Relaxed structures from a DFT study of gaseous AlMe2(CF3); name: dimethyl(trifluoromethyl)aluminium

They can include metastable forms and fragments. An ion may have rearranged or come apart. Learned potentials proposed many of the starting structures.

The neutral form of AlMe2(CF3) (1 Al, 3 C, 3 F and 6 H atoms, singlet), relaxed in ωB97X-D3(BJ):
13
pbc="F F F"
Al 0.021 0.133 0.045
C -0.165 0.483 1.943
H -1.209 0.33 2.265
H 0.131 1.505 2.227
H 0.444 -0.225 2.532
C 0.582 1.368 -1.34
H -0.003 2.304 -1.303
H 1.639 1.656 -1.198
H 0.484 0.944 -2.352
F 0.707 -2.384 -1.065
C -0.406 -1.754 -0.57
F -0.897 -2.579 0.399
F -1.327 -1.782 -1.583

The cation of AlMe2(CF3) (1 Al, 3 C, 3 F and 6 H atoms, charge +1, doublet), relaxed in ωB97X-D3(BJ):
13
pbc="F F F"
Al 0.065 0.686 0.176
C -0.169 0.475 2.059
H -1.191 0.13 2.291
H -0.002 1.436 2.574
H 0.541 -0.264 2.466
C 0.363 1.373 -1.58
H 0.587 2.453 -1.535
H 1.211 0.863 -2.066
H -0.529 1.23 -2.214
F 1.013 -2.285 -0.314
C -0.212 -1.848 -0.485
F -1.069 -2.362 0.356
F -0.609 -1.888 -1.728

The anion of AlMe2(CF3) (1 Al, 3 C, 3 F and 6 H atoms, charge -1, doublet), relaxed in ωB97X-D3(BJ):
13
pbc="F F F"
Al -0.155 -0.753 0.264
C 1.763 -0.366 0.698
H 1.935 -0.265 1.784
H 2.44 -1.156 0.327
H 2.071 0.587 0.223
C -0.537 -0.745 -1.703
H -0.001 -1.555 -2.231
H -0.211 0.215 -2.149
H -1.613 -0.863 -1.923
F -0.791 2.087 0.5
C -1.212 0.873 1.028
F -2.573 0.873 0.789
F -1.115 1.068 2.393
